Relaxed structures from a DFT study of interstitial H in amorphous In-Ga oxide (In:Ga = 2:1)

They can include metastable forms and reference structures, such as a clean host or a free molecule. Learned potentials proposed many of the starting structures, and made any amorphous part.

A periodic cell (Ga24HIn48O108, charge +1), relaxed in r2SCAN:
181
Lattice="13.2524 0 0 0 13.2524 0 0 0 13.2524" pbc="T T T"
O 9.74 6.715 0.147
O 6.757 10.878 0.146
O 13.147 0.917 0.158
O 10.489 2.228 0.546
Ga 12.252 2.693 0.64
O 11.945 4.643 0.593
O 11.766 11.349 0.621
Ga 0.522 5.255 0.669
In 4.114 0.282 0.814
Ga 10.111 4.959 0.784
Ga 3.807 7.537 0.775
O 4.838 9.103 0.789
O 9.543 9.482 0.811
O 1.773 3.93 0.903
O 1.15 10.186 0.9
O 3.325 11.669 1.06
O 8.453 12.778 1.227
O 7.339 6.895 1.253
Ga 12.447 12.892 1.27
O 4.453 5.919 1.354
O 2.738 1.675 1.489
In 3.727 3.864 1.606
In 9.942 11.274 1.824
O 7.581 2.558 1.951
In 9.115 7.799 2.022
In 0.776 8.354 2.006
In 9.356 1.237 2.085
O 0.756 6.257 2.148
Ga 1.794 11.419 2.069
In 6.618 11.415 2.174
Ga 5.921 6.498 2.327
O 2.881 8.254 2.276
O 12.887 2.52 2.368
O 5.446 13.198 2.38
O 9.612 5.36 2.494
O 11.075 13.192 2.502
O 0.552 12.733 2.588
O 11.216 7.765 2.73
In 1.383 1.533 3.125
O 4.699 3.066 3.229
O 8.295 10.733 3.17
Ga 4.12 9.195 3.339
O 5.532 7.9 3.44
In 6.268 1.587 3.464
In 8.218 4.227 3.532
O 6.367 5.254 3.616
O 5.246 10.651 3.565
O 2.615 10.844 3.571
O 10.054 2.663 3.708
O 10.956 10.752 3.744
O 0.209 9.384 3.761
Ga 11.882 2.917 3.89
O 8.62 0.4 4.048
In 1.106 5.139 3.953
Ga 11.66 9.064 3.981
O 8.755 7.783 4.076
In 10.756 6.193 4.188
In 4.1 12.321 4.22
O 12.258 4.675 4.272
O 3.35 5.533 4.299
In 12.123 12.52 4.326
O 2.706 0.625 4.449
O 1.621 3.184 4.458
Ga 4.871 4.47 4.473
O 12.558 1.378 4.796
O 7.433 2.779 4.82
In 9.045 11.69 4.827
O 5.687 0.211 4.909
O 0.898 6.898 5.026
In 6.929 7.881 4.971
Ga 9.005 1.866 5.112
O 9.317 5.063 5.222
O 3.537 8.854 5.162
In 1.577 10.21 5.278
O 11.325 7.899 5.487
H 8.969 9.212 5.455
In 3.01 2.228 5.787
In 2.838 6.963 5.754
O 0.175 11.724 5.761
O 4.66 3.493 5.981
O 10.696 12.357 5.963
O 9.204 9.857 6.164
O 3.213 11.495 6.153
O 6.692 6.205 6.254
O 6.426 9.389 6.276
Ga 8.514 5.794 6.659
O 8.098 12.272 6.67
In 6.174 0.175 6.835
In 12.825 1.47 6.845
O 9.796 1.776 6.755
In 13.148 7.566 6.763
In 4.464 9.898 6.784
O 1.491 8.929 6.986
Ga 10.311 8.529 7.099
O 8.795 7.506 7.21
O 4.187 1.08 7.269
Ga 7.416 10.621 7.3
O 1.572 1.477 7.394
Ga 9.877 13.24 7.414
O 12.19 3.342 7.493
O 1.351 5.849 7.484
O 3.944 6.611 7.46
O 11.99 9.251 7.617
In 12.451 11.475 7.599
O 5.676 11.561 7.617
In 2.741 12.841 7.681
O 6.917 1.754 7.847
Ga 5.717 6.372 7.82
O 11.908 6.222 7.891
In 5.14 2.95 7.99
Ga 13.131 4.855 8.008
O 11.762 0.223 8.066
O 9.194 4.917 8.169
In 10.291 3.101 8.385
O 3.175 3.829 8.352
O 6.133 4.718 8.49
O 1.178 11.582 8.594
Ga 2.81 5.708 8.719
O 3.915 9.709 8.781
In 1.8 9.536 9.038
O 9.139 0.016 9.089
O 7.441 10.182 9.066
O 6.064 7.547 9.172
O 10.135 8.263 9.192
O 11.101 11.05 9.156
In 1.828 2.647 9.348
In 10.507 6.145 9.507
O 0.587 4.34 9.636
In 7.98 8.272 9.615
O 2.3 7.569 9.71
Ga 11.544 9.356 9.685
In 5.39 11.07 9.68
O 3.577 12.658 9.656
In 7.486 1.149 9.774
O 8.783 2.833 9.82
In 7.667 4.584 9.793
O 5.541 2.399 10.125
O 0.843 1.091 10.276
O 11.041 4.097 10.348
O 3.875 5.712 10.281
O 0.016 9.07 10.268
O 8.577 6.356 10.515
In 10.543 12.5 10.464
In 4.386 7.766 10.557
In 1.654 12.428 10.646
O 6.309 12.771 10.564
In 4.509 0.808 11.006
O 11.022 1.188 11.009
O 12.008 6.479 10.968
O 2.985 2.754 11.127
Ga 12.742 4.598 11.136
In 4.624 4.088 11.236
O 12.77 12.264 11.335
In 1.038 7.456 11.39
O 4.882 9.87 11.362
O 1.833 10.514 11.418
Ga 12.733 0.971 11.517
O 10.972 9.474 11.611
O 6.664 4.531 11.654
O 7.906 8.852 11.744
In 9.818 2.71 11.751
O 9.176 11.72 11.825
O 8.069 1.477 11.964
O 13.077 2.949 12.132
O 2.827 0.288 12.244
O 0.831 5.541 12.153
O 5.763 7.389 12.168
Ga 9.252 9.971 12.299
In 13.03 10.394 12.415
In 7.597 6.335 12.466
O 2.851 7.949 12.494
In 7.434 12.728 12.546
In 11.302 7.626 12.562
Ga 6.168 9.22 12.65
In 1.878 2.2 12.811
O 5.701 0.781 12.86
O 8.841 4.226 12.938
In 3.239 10.12 12.896
In 6.878 2.795 13.158
O 4.84 3.339 13.224
O 13.157 8.218 13.158

A periodic cell (Ga24HIn48O108, charge +1), relaxed in HSE06:
181
Lattice="13.2524 0 0 0 13.2524 0 0 0 13.2524" pbc="T T T"
O 9.797 6.767 0.116
O 6.678 10.944 0.144
O 13.156 0.929 0.166
O 10.494 2.212 0.524
Ga 12.247 2.697 0.64
O 11.963 4.629 0.626
Ga 0.536 5.241 0.654
O 11.747 11.432 0.682
In 4.109 0.247 0.808
Ga 10.142 5.015 0.755
Ga 3.848 7.536 0.787
O 4.85 9.112 0.779
O 1.782 3.91 0.908
O 9.459 9.557 0.856
O 1.113 10.175 0.916
O 3.287 11.649 1.044
O 8.488 12.836 1.191
O 7.374 6.815 1.271
Ga 12.434 12.962 1.331
O 4.47 5.913 1.375
O 2.753 1.656 1.477
In 3.738 3.851 1.582
In 9.919 11.337 1.835
O 7.574 2.565 1.937
In 0.793 8.313 1.931
In 9.127 7.814 1.972
In 9.349 1.282 2.077
O 0.77 6.231 2.146
Ga 1.77 11.405 2.077
In 6.553 11.402 2.16
Ga 5.939 6.483 2.345
O 2.881 8.259 2.253
O 12.887 2.469 2.367
O 5.429 13.193 2.387
O 9.634 5.361 2.481
O 11.063 0.007 2.56
O 0.563 12.743 2.6
O 11.2 7.754 2.689
In 1.409 1.526 3.104
O 8.251 10.837 3.143
O 4.737 3.072 3.189
O 5.486 7.9 3.424
Ga 4.066 9.2 3.357
In 6.308 1.582 3.458
In 8.238 4.304 3.583
O 5.214 10.641 3.581
O 2.604 10.838 3.578
O 10.06 2.69 3.736
O 6.366 5.288 3.688
O 0.253 9.322 3.701
O 10.984 10.761 3.682
Ga 11.896 2.876 3.884
In 1.138 5.119 3.946
Ga 11.701 9.088 3.866
O 8.546 0.459 4.045
O 8.674 7.928 4.005
In 10.877 6.156 4.092
O 12.304 4.634 4.239
In 4.088 12.325 4.224
O 3.347 5.515 4.311
O 2.706 0.619 4.437
O 1.642 3.162 4.447
In 12.056 12.527 4.362
Ga 4.857 4.435 4.456
O 12.548 1.364 4.828
O 7.451 2.836 4.808
In 8.93 11.73 4.827
O 5.655 0.244 4.907
In 6.873 7.983 4.926
H 9.007 9.139 4.996
Ga 9 1.894 5.119
O 0.902 6.821 5.099
O 9.359 5.247 5.2
O 3.481 8.83 5.184
In 1.537 10.192 5.258
O 11.407 7.9 5.372
In 3.008 2.189 5.788
In 2.842 6.917 5.775
O 9.159 9.741 5.803
O 0.077 11.628 5.755
O 10.583 12.38 5.914
O 4.638 3.467 5.968
O 3.165 11.503 6.145
O 6.348 9.407 6.3
O 6.865 6.429 6.354
Ga 8.642 5.933 6.706
Ga 10.319 8.635 6.746
O 8.008 12.198 6.663
In 6.138 0.169 6.827
O 9.783 1.8 6.769
In 13.13 7.548 6.797
In 4.389 9.91 6.786
In 12.858 1.506 6.851
O 1.378 8.978 7.004
O 4.173 1.068 7.274
Ga 7.271 10.642 7.348
Ga 9.928 0.018 7.412
O 1.586 1.459 7.405
O 3.994 6.585 7.446
O 12.202 3.352 7.486
O 9.142 7.513 7.527
O 1.389 5.855 7.555
O 11.829 9.206 7.634
In 12.515 11.464 7.655
O 5.589 11.588 7.651
In 2.763 12.82 7.716
O 6.892 1.722 7.845
Ga 5.77 6.411 7.847
O 11.937 6.201 7.897
O 11.797 0.199 7.99
In 5.145 2.951 7.977
Ga 13.161 4.848 8.038
O 9.201 4.909 8.16
In 10.306 3.129 8.394
O 3.194 3.802 8.379
O 6.16 4.718 8.432
O 1.195 11.575 8.618
Ga 2.874 5.684 8.726
O 3.867 9.759 8.762
In 1.795 9.504 9.059
O 7.386 10.154 9.08
O 9.158 13.238 9.062
O 6.08 7.561 9.221
O 11.168 11.063 9.188
In 1.85 2.62 9.37
In 10.475 6.17 9.466
O 0.588 4.27 9.641
In 8.004 8.283 9.714
Ga 11.536 9.336 9.658
In 5.347 11.067 9.71
O 3.56 12.654 9.689
In 7.495 1.121 9.752
O 8.772 2.809 9.793
In 7.644 4.54 9.781
O 2.382 7.574 9.763
O 10.138 8.201 9.861
O 5.522 2.381 10.104
O 0.013 8.941 10.146
O 0.854 1.077 10.299
O 11.029 4.054 10.321
O 3.925 5.675 10.285
O 8.5 6.285 10.522
In 10.536 12.489 10.48
In 4.419 7.716 10.614
O 6.302 12.772 10.555
In 1.645 12.411 10.684
O 12.027 6.375 10.928
In 4.516 0.798 11.013
O 11.018 1.169 11.01
O 2.984 2.732 11.15
Ga 12.742 4.571 11.122
In 4.628 4.042 11.238
In 1.06 7.448 11.398
O 4.863 9.844 11.362
O 1.774 10.488 11.447
O 12.784 12.275 11.369
Ga 12.728 0.967 11.528
In 9.813 2.707 11.732
O 6.664 4.465 11.66
O 11.091 9.639 11.748
O 7.91 8.917 11.793
O 9.149 11.73 11.8
O 8.056 1.487 11.946
O 13.072 2.946 12.138
O 0.85 5.532 12.147
O 2.837 0.278 12.247
O 5.802 7.386 12.202
Ga 9.297 10 12.328
In 11.287 7.651 12.352
In 7.593 6.26 12.474
O 2.864 7.933 12.527
In 12.989 10.441 12.506
In 7.438 12.745 12.551
Ga 6.18 9.244 12.652
In 1.873 2.178 12.819
O 5.69 0.773 12.862
O 8.886 4.251 12.923
In 3.222 10.094 12.889
O 13.139 8.184 13.114
In 6.868 2.768 13.159
O 4.848 3.335 13.222

A periodic cell (Ga24HIn48O108, charge -1), relaxed in r2SCAN:
181
Lattice="13.2524 0 0 0 13.2524 0 0 0 13.2524" pbc="T T T"
O 9.795 6.769 0.018
O 13.1 0.933 0.187
O 6.647 10.928 0.15
O 10.459 2.221 0.536
O 11.943 4.63 0.575
Ga 0.498 5.252 0.648
Ga 12.22 2.69 0.699
Ga 10.135 5.027 0.715
O 11.755 11.328 0.682
In 4.043 0.269 0.833
Ga 3.783 7.523 0.832
O 4.858 9.053 0.777
O 9.403 9.599 0.825
O 1.169 10.151 0.826
O 1.731 3.912 0.925
O 3.338 11.612 1.03
O 7.334 6.89 1.205
O 8.377 12.799 1.269
Ga 12.43 12.883 1.288
O 4.478 5.932 1.427
O 2.658 1.642 1.533
In 3.677 3.878 1.629
O 7.534 2.542 1.947
In 9.15 7.814 1.857
In 0.741 8.337 1.861
In 9.889 11.327 1.859
Ga 1.803 11.357 2.043
In 9.343 1.252 2.107
O 0.895 6.289 2.059
In 6.58 11.434 2.185
O 2.881 8.294 2.304
O 12.798 2.513 2.444
O 9.567 5.378 2.405
Ga 5.975 6.537 2.381
O 5.391 13.21 2.388
O 0.569 12.661 2.528
O 11.037 13.177 2.492
O 11.269 7.816 2.557
In 1.271 1.472 3.22
O 4.663 3.068 3.231
O 8.222 10.707 3.206
Ga 4.146 9.174 3.377
In 6.234 1.602 3.47
O 5.635 7.957 3.492
In 8.242 4.248 3.554
O 6.366 5.232 3.629
O 0.242 9.402 3.613
O 5.238 10.655 3.603
O 2.621 10.867 3.574
O 10.005 2.691 3.669
O 10.901 10.729 3.727
Ga 11.705 9.089 3.813
O 12.255 4.896 3.877
In 1.102 5.192 3.903
O 8.83 7.656 3.899
Ga 11.845 3.064 3.983
In 10.714 6.283 4.035
O 8.684 0.351 4.088
In 4.084 12.337 4.239
O 3.329 5.56 4.299
In 12.116 12.395 4.323
Ga 4.845 4.486 4.447
O 2.754 0.673 4.456
O 1.556 3.225 4.495
O 12.86 1.031 4.681
O 7.44 2.77 4.813
O 5.734 0.174 4.9
In 7.186 8.237 4.915
In 8.998 11.596 4.894
O 0.874 6.92 5.048
Ga 9.016 1.853 5.11
O 9.392 5.12 5.201
O 3.484 8.842 5.181
In 1.585 10.11 5.234
O 11.341 7.992 5.34
H 11.843 3.058 5.569
O 0.088 11.446 5.736
In 2.978 2.272 5.797
In 2.801 6.938 5.813
O 4.647 3.525 5.967
O 10.685 12.237 6.008
O 8.889 9.811 6.189
O 3.174 11.503 6.156
O 6.971 6.52 6.29
O 6.333 9.41 6.333
In 12.792 1.568 6.67
Ga 8.672 5.844 6.691
Ga 10.218 8.691 6.714
O 8.086 12.31 6.723
In 6.175 0.167 6.842
O 9.787 1.76 6.765
In 13.067 7.58 6.751
In 4.418 9.929 6.805
O 1.418 8.903 7.019
O 4.189 1.088 7.242
Ga 7.451 10.591 7.328
O 1.547 1.483 7.367
O 4.021 6.588 7.44
Ga 9.867 13.222 7.404
O 1.438 5.818 7.474
O 9.295 7.369 7.587
O 11.777 9.167 7.637
In 12.439 11.54 7.584
Ga 5.825 6.458 7.739
O 5.67 11.572 7.656
In 2.718 12.87 7.671
O 12.334 3.242 7.825
O 11.963 6.143 7.81
O 6.912 1.75 7.862
O 11.783 0.29 7.965
In 5.153 2.957 7.966
O 9.226 4.788 8.138
Ga 13.221 4.85 8.062
O 6.186 4.749 8.34
O 3.195 3.782 8.361
In 10.355 2.99 8.484
O 1.154 11.598 8.587
Ga 2.884 5.662 8.704
O 3.885 9.725 8.794
O 9.171 0.038 9.106
In 1.774 9.54 9.062
O 7.451 10.164 9.106
O 11.091 11.093 9.122
O 6.096 7.581 9.153
In 1.788 2.617 9.322
In 10.477 6.146 9.349
Ga 11.501 9.374 9.589
O 0.709 4.397 9.691
In 7.628 4.521 9.736
O 2.339 7.579 9.736
In 8.007 8.263 9.728
In 5.398 11.055 9.69
O 3.535 12.683 9.653
In 7.477 1.119 9.783
O 8.764 2.796 9.847
O 10.174 8.158 9.962
O 5.516 2.396 10.105
O 13.218 9.028 10.17
O 0.816 1.087 10.285
O 3.924 5.69 10.259
O 11.025 4.066 10.392
O 8.502 6.261 10.482
In 4.412 7.754 10.526
In 10.55 12.499 10.495
In 1.615 12.423 10.644
O 6.27 12.777 10.581
O 12.106 6.395 10.798
In 4.457 0.816 11.003
O 11.006 1.207 10.993
O 2.959 2.707 11.128
Ga 12.752 4.577 11.121
In 4.581 4.051 11.243
In 1.018 7.429 11.366
O 4.878 9.845 11.358
O 1.806 10.485 11.368
O 12.748 12.294 11.365
Ga 12.711 1.009 11.536
O 6.629 4.448 11.632
O 11.031 9.753 11.688
In 9.788 2.718 11.772
O 7.914 8.928 11.79
O 9.121 11.812 11.833
O 8.028 1.482 11.995
O 13.073 2.94 12.148
O 5.812 7.379 12.098
In 11.193 7.695 12.126
O 0.852 5.519 12.153
O 2.777 0.266 12.259
Ga 9.261 10.069 12.307
In 7.576 6.233 12.444
In 12.983 10.401 12.43
O 2.822 7.917 12.546
In 7.367 12.754 12.578
Ga 6.178 9.206 12.66
In 1.847 2.186 12.842
O 5.625 0.805 12.867
O 8.823 4.266 12.935
In 3.23 10.076 12.857
O 13.048 8.2 13.025
In 6.817 2.78 13.174
O 4.781 3.36 13.245

A periodic cell (Ga24HIn48O108, charge -1), relaxed in HSE06:
181
Lattice="13.2524 0 0 0 13.2524 0 0 0 13.2524" pbc="T T T"
O 9.804 6.774 0.027
O 13.076 0.933 0.218
O 6.616 10.954 0.163
O 10.44 2.245 0.551
O 11.94 4.621 0.609
Ga 0.491 5.25 0.627
Ga 12.209 2.681 0.704
Ga 10.127 5.02 0.709
O 11.727 11.339 0.702
In 4.022 0.269 0.829
O 1.783 3.959 0.833
O 4.863 9.054 0.768
Ga 3.805 7.527 0.878
O 9.371 9.618 0.86
O 1.158 10.137 0.857
O 3.317 11.613 1.006
O 7.338 6.866 1.199
O 8.393 12.811 1.251
Ga 12.421 12.881 1.318
O 2.645 1.663 1.515
O 4.492 5.936 1.455
In 3.693 3.878 1.587
In 9.137 7.814 1.844
O 7.514 2.531 1.929
In 0.797 8.319 1.872
In 9.877 11.344 1.882
Ga 1.807 11.355 2.047
In 9.335 1.254 2.105
O 0.896 6.271 2.058
In 6.571 11.46 2.188
O 2.909 8.296 2.343
O 9.555 5.365 2.399
Ga 5.995 6.535 2.397
O 5.379 13.225 2.371
O 12.796 2.529 2.461
O 0.584 12.664 2.513
O 11.038 13.187 2.52
O 11.228 7.825 2.559
In 1.267 1.473 3.237
O 4.661 3.107 3.204
O 8.212 10.77 3.215
Ga 4.163 9.174 3.413
In 6.202 1.624 3.452
In 8.224 4.248 3.538
O 5.655 7.967 3.494
O 9.973 2.719 3.639
O 0.26 9.348 3.616
O 5.221 10.676 3.589
O 2.611 10.886 3.59
O 6.359 5.239 3.655
O 10.911 10.733 3.72
Ga 11.716 9.097 3.791
Ga 11.795 3.157 3.919
O 12.241 4.954 3.897
In 1.101 5.204 3.929
O 8.795 7.656 3.883
In 10.678 6.314 4.023
O 8.711 0.367 4.088
In 4.079 12.351 4.238
O 3.312 5.584 4.349
O 2.811 0.721 4.412
Ga 4.815 4.498 4.448
In 12.104 12.385 4.356
O 1.558 3.237 4.505
O 13.012 0.908 4.743
O 7.431 2.766 4.783
O 5.748 0.173 4.868
In 7.181 8.23 4.932
In 8.986 11.625 4.903
Ga 9.014 1.871 5.097
O 0.871 6.889 5.109
O 9.385 5.113 5.172
O 3.487 8.849 5.204
In 1.587 10.111 5.238
O 11.338 8.018 5.319
H 11.83 2.939 5.473
O 0.022 11.334 5.745
In 2.974 2.264 5.805
In 2.786 6.957 5.863
O 4.637 3.514 5.96
O 10.666 12.259 6.004
O 3.161 11.531 6.15
O 8.879 9.829 6.19
O 6.99 6.529 6.308
O 6.327 9.435 6.311
In 12.829 1.586 6.656
Ga 8.686 5.834 6.662
In 13.036 7.631 6.74
Ga 10.221 8.727 6.687
O 8.076 12.316 6.717
In 6.175 0.163 6.805
O 9.764 1.791 6.765
In 4.425 9.975 6.787
O 1.428 8.884 7.021
O 4.196 1.071 7.214
Ga 7.442 10.604 7.321
Ga 9.878 0.007 7.393
O 1.562 1.48 7.395
O 4.053 6.542 7.434
O 1.501 5.78 7.524
O 9.359 7.343 7.505
O 11.761 9.198 7.627
O 5.671 11.594 7.646
In 12.467 11.573 7.606
O 12.309 3.303 7.704
In 2.742 12.868 7.696
O 12.018 6.184 7.824
Ga 5.85 6.44 7.751
O 11.798 0.315 7.927
O 6.903 1.719 7.853
In 5.18 2.931 7.947
O 9.242 4.812 8.139
Ga 13.241 4.863 8.061
O 3.229 3.697 8.38
O 6.197 4.731 8.358
In 10.371 3.026 8.473
O 1.17 11.599 8.597
Ga 2.968 5.551 8.659
O 3.875 9.803 8.75
O 9.179 0.026 9.093
In 1.787 9.543 9.058
O 7.406 10.167 9.095
O 6.092 7.581 9.151
O 11.185 11.117 9.175
In 10.431 6.261 9.254
In 1.786 2.585 9.352
Ga 11.517 9.371 9.584
O 0.666 4.325 9.686
In 7.658 4.523 9.739
In 5.392 11.062 9.679
O 3.523 12.699 9.672
In 7.478 1.108 9.765
O 8.755 2.784 9.816
O 2.421 7.682 9.827
In 7.96 8.304 9.79
O 10.106 8.248 9.883
O 5.514 2.369 10.095
O 13.223 8.935 10.121
O 0.809 1.069 10.323
O 3.902 5.663 10.258
O 11.042 3.895 10.396
O 8.485 6.288 10.468
In 4.442 7.724 10.532
In 10.512 12.479 10.503
O 6.274 12.773 10.574
In 1.618 12.405 10.673
O 11.913 6.308 10.769
In 4.465 0.808 11.013
O 10.99 1.117 11.098
O 2.967 2.702 11.133
Ga 12.698 4.545 11.097
In 4.602 4.023 11.213
O 4.873 9.839 11.347
In 1.085 7.485 11.402
O 1.788 10.463 11.394
O 12.796 12.262 11.419
Ga 12.71 0.965 11.577
O 6.639 4.443 11.607
O 11.045 9.689 11.723
In 9.789 2.689 11.759
O 7.905 8.954 11.82
O 9.105 11.773 11.826
O 8.018 1.473 11.979
O 0.723 5.588 12.12
O 5.834 7.385 12.084
In 11.239 7.647 12.147
O 13.082 2.934 12.178
O 2.78 0.277 12.26
Ga 9.288 10.047 12.337
In 7.575 6.211 12.44
In 12.968 10.403 12.489
O 2.804 7.913 12.638
In 7.365 12.747 12.573
Ga 6.17 9.226 12.66
In 1.84 2.189 12.829
O 5.614 0.793 12.867
O 8.832 4.269 12.906
In 3.233 10.063 12.855
O 13.066 8.204 13.024
In 6.823 2.762 13.16
O 4.819 3.383 13.223

A periodic cell (Ga24HIn48O108, charge -1), relaxed in r2SCAN:
181
Lattice="13.2524 0 0 0 13.2524 0 0 0 13.2524" pbc="T T T"
O 9.768 6.675 0.123
O 13.118 0.895 0.19
O 6.702 10.923 0.181
O 10.462 2.23 0.591
Ga 12.235 2.656 0.647
O 11.919 4.595 0.583
Ga 0.47 5.226 0.622
O 11.733 11.279 0.625
O 1.845 4.014 0.742
Ga 3.971 7.515 0.708
In 4.049 0.279 0.82
Ga 10.092 4.917 0.796
O 9.429 9.507 0.849
O 1.146 10.131 0.844
O 4.808 9.194 0.853
O 3.231 11.685 1.048
Ga 12.44 12.823 1.248
O 7.364 6.878 1.274
O 8.401 12.756 1.287
O 4.528 5.924 1.448
O 2.695 1.715 1.483
In 3.737 3.91 1.574
In 0.86 8.279 1.912
In 9.889 11.268 1.86
O 7.558 2.504 1.967
In 9.203 7.731 1.957
In 9.354 1.201 2.125
O 0.762 6.207 2.111
Ga 1.73 11.353 2.083
In 6.608 11.409 2.224
O 2.952 8.193 2.258
O 12.919 2.599 2.375
Ga 6.002 6.505 2.433
O 5.382 13.177 2.381
O 9.634 5.316 2.503
O 11.085 13.179 2.466
O 11.268 7.746 2.642
O 0.533 12.71 2.584
In 1.364 1.535 3.143
O 4.629 3.048 3.216
O 8.247 10.655 3.242
Ga 4.162 9.141 3.347
In 6.189 1.593 3.446
In 8.236 4.162 3.529
O 5.662 7.938 3.516
O 6.372 5.155 3.617
O 0.296 9.466 3.573
O 5.255 10.627 3.623
O 2.641 10.854 3.553
O 10.058 2.619 3.695
O 10.94 10.771 3.722
Ga 11.756 9.117 3.77
Ga 11.864 2.982 3.883
In 1.074 5.162 3.98
O 8.827 7.576 3.99
O 8.823 0.259 4.123
In 4.092 12.321 4.214
O 12.221 4.738 4.299
O 3.332 5.525 4.3
In 10.649 6.282 4.32
In 12.063 12.551 4.332
O 2.727 0.66 4.439
Ga 4.843 4.465 4.446
O 1.587 3.193 4.503
O 12.53 1.401 4.776
O 7.445 2.655 4.792
O 5.742 0.151 4.877
In 9.055 11.509 4.947
O 0.941 6.941 5.028
In 7.178 8.195 4.978
Ga 9.036 1.793 5.123
O 9.303 4.877 5.204
O 3.504 8.846 5.159
In 1.581 10.217 5.234
O 11.468 8.137 5.314
O 0.174 11.732 5.7
In 3.018 2.245 5.811
In 2.878 6.931 5.803
O 4.697 3.485 5.956
O 3.196 11.525 6.122
O 10.734 12.225 6.071
O 6.875 6.423 6.214
O 8.901 9.784 6.318
O 6.349 9.324 6.453
Ga 8.56 5.737 6.622
In 13.105 7.701 6.66
O 8.121 12.304 6.744
In 6.199 0.165 6.816
In 12.827 1.542 6.823
O 9.829 1.757 6.772
In 4.417 9.926 6.787
O 9.878 6.964 6.871
Ga 10.28 8.725 6.87
O 1.462 8.993 6.984
O 4.218 1.073 7.234
O 1.58 1.489 7.391
O 1.625 5.669 7.377
O 4.128 6.582 7.425
Ga 7.444 10.6 7.396
Ga 9.86 13.225 7.445
O 12.223 3.42 7.456
O 11.936 9.347 7.58
In 12.434 11.547 7.56
O 5.679 11.582 7.624
In 2.768 12.84 7.683
O 6.966 1.744 7.827
In 5.271 2.982 7.949
Ga 0.066 4.855 7.948
O 12.262 6.317 7.94
Ga 5.952 6.575 7.859
O 11.77 0.311 8.059
O 9.222 4.826 8.169
H 7.819 7.054 8.255
O 3.311 3.693 8.372
In 10.348 3.039 8.461
O 6.181 4.817 8.484
Ga 3.046 5.555 8.599
O 1.142 11.646 8.581
O 3.801 9.898 8.751
O 9.153 0.061 9.14
In 10.452 6.364 9.055
O 9.957 8.433 9.061
In 1.728 9.605 9.053
O 7.36 10.226 9.191
O 11.106 11.143 9.16
In 1.867 2.59 9.345
O 5.822 7.668 9.361
O 0.64 4.274 9.606
Ga 11.434 9.405 9.597
O 2.273 7.692 9.737
In 7.838 8.269 9.707
In 5.351 11.075 9.693
O 3.54 12.726 9.67
In 7.469 1.162 9.792
In 7.74 4.664 9.799
O 8.743 2.838 9.856
O 5.58 2.402 10.114
O 0.816 1.083 10.289
O 3.732 5.674 10.323
O 13.142 9.094 10.252
O 11.077 3.836 10.375
In 10.478 12.466 10.538
O 8.645 6.389 10.616
O 6.273 12.79 10.584
O 11.843 6.372 10.69
In 4.231 7.747 10.677
In 1.633 12.424 10.66
In 4.495 0.838 11.02
Ga 12.682 4.544 11.02
O 3.033 2.705 11.115
O 10.979 1.086 11.172
In 4.651 4.081 11.193
In 1.005 7.471 11.343
O 4.814 9.897 11.406
O 1.801 10.478 11.373
O 12.781 12.238 11.381
Ga 12.723 0.95 11.545
O 6.654 4.593 11.627
O 10.838 9.415 11.562
In 9.803 2.689 11.769
O 7.785 8.8 11.844
O 9.094 11.676 11.863
O 8.047 1.459 12.007
O 13.102 2.919 12.145
O 0.619 5.591 12.095
O 2.789 0.289 12.252
In 11.252 7.485 12.303
Ga 9.178 9.924 12.333
O 5.577 7.38 12.368
In 12.959 10.328 12.368
In 7.545 6.374 12.485
O 2.807 7.92 12.548
In 7.377 12.741 12.577
Ga 6.09 9.277 12.699
In 1.865 2.212 12.788
O 5.649 0.799 12.887
In 3.165 10.117 12.915
O 8.79 4.182 12.977
O 13.065 8.185 13.047
In 6.895 2.83 13.17
O 4.868 3.38 13.206
